Relaxed structures: P-3m1 MgBr2(0001) on P-3m1 SrMg2As2(0001)

4 cells of MgBr2(0001) on 3 of SrMg2As2(0001), with [2-1-10] along [1-100]; the film is strained by −0.3% and −0.3% in the plane and +0.7% along its normal. The learned potential PET-MAD placed the film on the substrate, for up to three pairs of terminations. DFT then relaxed up to 6 Å on each side of the interface, with the rest of the substrate held and the rest of the film rigid, and the same atoms of each slab alone.

The interface (18 As, 24 Br, 30 Mg and 9 Sr atoms), relaxed in r2SCAN+rVV10:
81
Lattice="0 7.6245 0 -6.603 -3.8122 0 0 0 51.84" pbc="T T F"
Mg -4.406 -2.538 6.649
Mg -2.205 1.274 6.649
Mg -0.004 5.087 6.649
As -2.204 -1.269 7.236
As -4.405 2.544 7.236
As -0.003 2.544 7.236
Sr -6.602 -3.808 9.246
Sr -4.401 0.004 9.246
Sr -2.2 3.816 9.246
As -4.402 -2.542 11.165
As -2.201 1.271 11.165
As 0 5.083 11.165
Mg -2.201 -1.271 11.972
Mg -4.402 2.541 11.972
Mg 0 2.542 11.972
Mg -4.402 -2.542 13.87
Mg -2.201 1.271 13.87
Mg 0 5.083 13.87
As -2.201 -1.271 14.677
As -4.402 2.541 14.677
As 0 2.542 14.677
Sr -4.402 0 16.616
Sr 0 0 16.616
Sr -2.201 3.812 16.616
As -4.402 -2.542 18.554
As -2.201 1.271 18.554
As 0 5.083 18.554
Mg -2.201 -1.271 19.36
Mg -4.402 2.541 19.36
Mg 0 2.542 19.36
Mg -4.402 -2.542 21.259
Mg -2.201 1.271 21.259
Mg 0 5.083 21.259
As -2.201 -1.27 22.061
As -4.402 2.542 22.065
As 0 2.541 22.065
Sr -4.397 -0.002 23.983
Sr -0.005 -0.003 23.985
Sr -2.2 3.818 23.983
As -4.395 -2.537 25.982
As -2.203 1.268 25.988
As -0.003 5.083 25.988
Mg -2.195 -1.267 26.607
Mg -4.403 2.539 26.562
Mg -0.003 2.543 26.561
Br -4.967 -2.851 29.83
Br -1.659 -0.947 29.777
Br -4.938 0.971 29.794
Br -1.636 2.891 29.795
Mg -6.053 -0.938 31.319
Mg -2.751 0.976 31.28
Mg -6.04 2.871 31.306
Mg -2.756 4.779 31.304
Br -3.844 -0.932 32.807
Br -0.565 0.959 32.806
Br -3.84 2.87 32.814
Br -0.547 4.79 32.809
Br -4.939 -2.845 36.143
Br -1.637 -0.939 36.143
Br -4.939 0.967 36.143
Br -1.637 2.873 36.143
Mg -6.039 -0.939 37.646
Mg -2.738 0.967 37.646
Mg -6.039 2.873 37.646
Mg -2.738 4.78 37.646
Br -3.838 -0.939 39.147
Br -0.537 0.967 39.147
Br -3.838 2.873 39.147
Br -0.537 4.779 39.147
Br -4.939 -2.85 42.455
Br -1.638 -0.944 42.455
Br -4.939 0.962 42.455
Br -1.638 2.868 42.455
Mg -6.042 -0.944 43.957
Mg -2.74 0.963 43.957
Mg -6.042 2.869 43.957
Mg -2.74 4.775 43.957
Br -3.838 -0.944 45.465
Br -0.537 0.963 45.465
Br -3.838 2.869 45.465
Br -0.537 4.775 45.465

The strained slab of P-3m1 MgBr2(0001) alone (24 Br and 12 Mg atoms), relaxed in r2SCAN+rVV10:
36
Lattice="0 7.6245 0 -6.603 -3.8122 0 0 0 28.8" pbc="T T F"
Br -4.942 -2.851 6.587
Br -1.641 -0.945 6.587
Br -4.943 0.96 6.587
Br -1.642 2.867 6.586
Mg -6.045 -0.943 8.095
Mg -2.742 0.964 8.095
Mg -6.044 2.87 8.096
Mg -2.742 4.776 8.096
Br -3.842 -0.945 9.596
Br -0.541 0.961 9.597
Br -3.842 2.867 9.598
Br -0.54 4.773 9.598
Br -4.94 -2.85 12.892
Br -1.638 -0.944 12.892
Br -4.94 0.962 12.892
Br -1.638 2.868 12.892
Mg -6.04 -0.944 14.395
Mg -2.739 0.963 14.395
Mg -6.04 2.869 14.395
Mg -2.739 4.775 14.395
Br -3.839 -0.944 15.896
Br -0.538 0.962 15.896
Br -3.839 2.868 15.896
Br -0.538 4.774 15.896
Br -4.94 0.957 19.204
Br -1.639 2.863 19.204
Br -4.94 4.769 19.204
Br -1.639 6.676 19.204
Mg -6.043 -0.948 20.706
Mg -2.741 0.958 20.706
Mg -6.043 2.864 20.706
Mg -2.741 4.77 20.706
Br -3.839 -0.948 22.214
Br -0.538 0.958 22.214
Br -3.839 2.864 22.214
Br -0.538 4.77 22.214
